Relaxed structures: Fm-3m CoSi2(110) on Cmc21 SrBi2Ta2O9(100)

3 cells of CoSi2(110) on 2 of SrBi2Ta2O9(100), with [001] along [001]; the film is strained by +4.0% and −1.7% in the plane and −1.3% along its normal. The learned potential PET-MAD placed the film on the substrate, for up to three pairs of terminations. DFT then relaxed up to 6 Å on each side of the interface, with the rest of the substrate held and the rest of the film rigid, and the same atoms of each slab alone.

The interface (16 Bi, 21 Co, 72 O, 42 Si, 8 Sr and 16 Ta atoms), relaxed in r2SCAN+rVV10:
175
Lattice="5.518 0 0 0 11.0662 0 0 0 51.2" pbc="T T F"
O 1.393 0.342 6.873
O 4.155 5.213 6.873
O 1.393 5.875 6.873
O 4.155 10.746 6.873
Bi 5.297 0.95 7.982
Bi 2.537 4.596 7.97
Bi 5.297 6.483 7.982
Bi 2.537 10.129 7.97
O 2.872 0.779 9.283
O 0.115 4.758 9.283
O 2.872 6.312 9.283
O 0.115 10.291 9.283
O 4.294 2.709 11.023
O 1.533 2.82 11.028
O 4.294 8.242 11.023
O 1.533 8.353 11.028
Ta 2.834 1.353 11.084
Ta 0.074 4.178 11.083
Ta 2.834 6.886 11.084
Ta 0.074 9.712 11.083
O 1.445 0.042 11.543
O 4.205 5.49 11.544
O 1.445 5.575 11.543
O 4.205 11.023 11.544
Sr 0.034 1.392 13.16
O 2.891 1.611 13.16
O 0.132 3.922 13.16
Sr 2.792 4.141 13.16
Sr 0.034 6.925 13.16
O 2.891 7.144 13.16
O 0.132 9.455 13.16
Sr 2.792 9.674 13.16
O 1.41 0.084 14.873
O 4.169 5.449 14.873
O 1.41 5.617 14.873
O 4.169 10.982 14.873
Ta 2.833 1.373 15.262
O 4.364 2.648 15.261
O 1.605 2.885 15.261
Ta 0.073 4.16 15.262
Ta 2.833 6.906 15.262
O 4.364 8.182 15.261
O 1.605 8.418 15.261
Ta 0.073 9.693 15.262
O 2.911 1.032 17.11
O 0.152 4.501 17.11
O 2.911 6.566 17.11
O 0.152 10.034 17.11
Bi 5.305 1.216 18.105
Bi 2.546 4.317 18.105
Bi 5.305 6.749 18.105
Bi 2.546 9.85 18.105
O 4.055 2.712 19.317
O 1.296 2.821 19.317
O 4.055 8.245 19.317
O 1.296 8.354 19.317
O 1.296 0.055 19.382
O 4.055 5.478 19.382
O 1.296 5.588 19.382
O 4.055 11.012 19.382
Bi 2.546 1.55 20.593
Bi 5.305 3.983 20.593
Bi 2.546 7.083 20.593
Bi 5.305 9.516 20.593
O 0.152 1.734 21.588
O 2.911 3.799 21.588
O 0.152 7.267 21.588
O 2.911 9.332 21.588
O 1.605 0.118 23.437
Ta 0.073 1.393 23.436
Ta 2.833 4.14 23.436
O 4.364 5.415 23.437
O 1.605 5.651 23.437
Ta 0.073 6.926 23.436
Ta 2.833 9.673 23.436
O 4.364 10.948 23.437
O 4.169 2.682 23.825
O 1.41 2.851 23.825
O 4.169 8.215 23.825
O 1.41 8.384 23.825
O 0.132 1.156 25.538
Sr 2.792 1.375 25.538
Sr 0.034 4.158 25.538
O 2.891 4.378 25.538
O 0.132 6.689 25.538
Sr 2.792 6.908 25.538
Sr 0.034 9.691 25.538
O 2.891 9.911 25.538
O 1.417 2.84 27.174
O 4.176 8.235 27.157
O 4.178 2.689 27.278
O 1.407 8.383 27.338
O 1.653 0.12 27.573
Ta 0.082 1.422 27.626
O 4.303 5.439 27.646
Ta 0.031 6.9 27.641
Ta 2.832 9.678 27.567
O 4.434 10.933 27.581
Ta 2.806 4.122 27.691
O 1.541 5.627 27.692
O 0.336 1.559 29.477
O 2.761 3.564 29.458
O 5.349 7.453 29.463
O 3.132 9.558 29.452
Bi 5.185 9.534 30.067
Bi 2.432 1.492 30.376
Bi 0.354 4.617 31.016
Bi 2.198 7.154 31.21
O 1.602 2.88 31.773
O 4.183 9.119 31.93
O 1.254 10.996 31.893
O 4.02 1.681 32.05
Co 0.02 8.099 33.157
Co 5.383 0.76 33.29
Si 1.269 10.039 33.257
Si 1.117 2.722 33.391
Si 4.071 2.662 33.374
Si 3.915 6.299 33.354
Si 4.182 9.956 33.391
Co 5.285 4.524 33.515
Si 1.177 6.238 33.506
Co 2.665 9.971 34.994
Si 1.226 0.739 35.105
Si 4.042 0.805 35.135
Co 2.604 2.595 35.086
Si 1.228 8.146 35.139
Si 4.075 8.121 35.092
Si 1.263 4.454 35.225
Si 3.907 4.481 35.247
Co 2.607 6.32 35.238
Si 1.295 9.995 36.947
Co 5.39 0.745 36.989
Si 1.244 2.591 36.992
Si 3.991 2.592 36.988
Co 5.373 4.447 37.022
Si 1.211 6.314 37.035
Si 4.027 6.321 37.033
Co 5.381 8.179 36.981
Si 3.967 9.994 36.961
Si 1.237 0.771 38.847
Si 4.005 0.772 38.848
Co 2.621 2.616 38.847
Si 1.237 4.459 38.847
Si 4.005 4.46 38.848
Co 2.621 6.305 38.847
Si 1.237 8.148 38.847
Si 4.005 8.149 38.848
Co 2.621 9.993 38.847
Co 5.379 0.768 40.701
Si 1.254 2.615 40.683
Si 3.99 2.615 40.682
Co 5.379 4.457 40.701
Si 1.254 6.303 40.683
Si 3.99 6.303 40.682
Co 5.379 8.146 40.701
Si 1.254 9.992 40.683
Si 3.99 9.992 40.682
Si 1.228 0.77 42.544
Si 4.011 0.77 42.541
Si 1.228 4.459 42.544
Si 4.011 4.459 42.541
Si 1.228 8.148 42.544
Si 4.011 8.148 42.541
Co 2.619 2.613 42.563
Co 2.619 6.302 42.563
Co 2.619 9.99 42.563
Si 1.147 2.618 44.295
Si 4.084 2.616 44.298
Si 1.147 6.306 44.295
Si 4.084 6.305 44.298
Si 1.147 9.995 44.295
Si 4.084 9.994 44.298
Co 5.375 0.771 44.358
Co 5.375 4.46 44.358
Co 5.375 8.149 44.358

The strained slab of Fm-3m CoSi2(110) alone (21 Co and 42 Si atoms), relaxed in r2SCAN+rVV10:
63
Lattice="5.518 0 0 0 11.0662 0 0 0 25.6" pbc="T T F"
Co 5.403 0.805 7.214
Co 5.403 4.494 7.214
Co 5.403 8.183 7.215
Si 1.235 2.65 7.324
Si 4.054 2.65 7.324
Si 1.235 6.339 7.324
Si 4.054 6.338 7.324
Si 1.235 10.027 7.324
Si 4.054 10.027 7.324
Si 1.247 0.805 9.085
Si 4.042 0.805 9.085
Co 2.644 2.65 9.087
Si 1.247 4.494 9.085
Si 4.042 4.494 9.085
Co 2.644 6.338 9.087
Si 1.247 8.183 9.085
Si 4.042 8.183 9.085
Co 2.644 10.027 9.087
Co 5.404 0.805 10.943
Co 5.404 4.494 10.943
Co 5.404 8.183 10.943
Si 1.274 2.65 10.952
Si 4.016 2.65 10.952
Si 1.274 6.338 10.952
Si 4.016 6.339 10.952
Si 1.274 10.027 10.952
Si 4.016 10.027 10.952
Si 1.261 0.805 12.802
Si 4.029 0.806 12.802
Co 2.645 2.65 12.802
Si 1.261 4.493 12.802
Si 4.029 4.494 12.802
Co 2.645 6.339 12.802
Si 1.261 8.182 12.802
Si 4.029 8.183 12.802
Co 2.645 10.027 12.802
Si 1.278 2.649 14.638
Si 4.014 2.649 14.637
Si 1.278 6.338 14.638
Si 4.014 6.338 14.637
Si 1.278 10.026 14.638
Si 4.014 10.026 14.637
Co 5.403 0.803 14.655
Co 5.403 4.491 14.655
Co 5.403 8.18 14.655
Si 1.252 0.804 16.499
Si 4.035 0.805 16.495
Co 2.643 2.647 16.518
Si 1.252 4.493 16.499
Si 4.035 4.493 16.495
Co 2.643 6.336 16.518
Si 1.252 8.182 16.499
Si 4.035 8.182 16.495
Co 2.643 10.025 16.518
Si 1.171 2.652 18.249
Si 1.171 6.34 18.249
Si 1.171 10.029 18.249
Co 5.398 0.805 18.312
Si 4.108 2.65 18.253
Co 5.398 4.494 18.312
Si 4.108 6.339 18.253
Co 5.398 8.183 18.312
Si 4.108 10.028 18.253
